Relaxed crystal structures

LiInSiSe4 (I-4), relaxed in r2SCAN+rVV10:
{"group": "I-4", "cell": {"a": 5.729, "c": 10.665}, "sites": [["Li", "2a", 0, 0, 0], ["Si", "2b", 0, 0, 0.5], ["In", "2c", 0, 0.5, 0.25], ["Se", "8g", 0.2976, 0.2476, 0.1248]]}

GaSiSe3 (P-31m), relaxed in r2SCAN+rVV10:
{"group": "P-31m", "cell": {"a": 6.315, "c": 6.682}, "sites": [["Ga", "2c", "1/3", "2/3", 0], ["Si", "2e", 0, 0, 0.1688], ["Se", "6k", 0.3505, 0, 0.2493]]}

Ag2MgSiSe4 (Pc), relaxed in r2SCAN+rVV10:
{"group": "Pn", "cell": {"a": 8.247, "b": 7.044, "c": 6.82, "beta": 90.41}, "sites": [["Ag", "2a", 0.25, 0.318, 0], ["Ag", "2a", -0.0003, 0.8522, -0.0248], ["Mg", "2a", 0.7381, 0.3146, -0.0168], ["Si", "2a", 0.4931, 0.8181, -0.0216], ["Se", "2a", 0.2235, 0.3333, 0.3788], ["Se", "2a", 0.7663, 0.3284, 0.3602], ["Se", "2a", -0.005, 0.8782, 0.3634], ["Se", "2a", 0.4908, 0.8082, 0.3123]]}
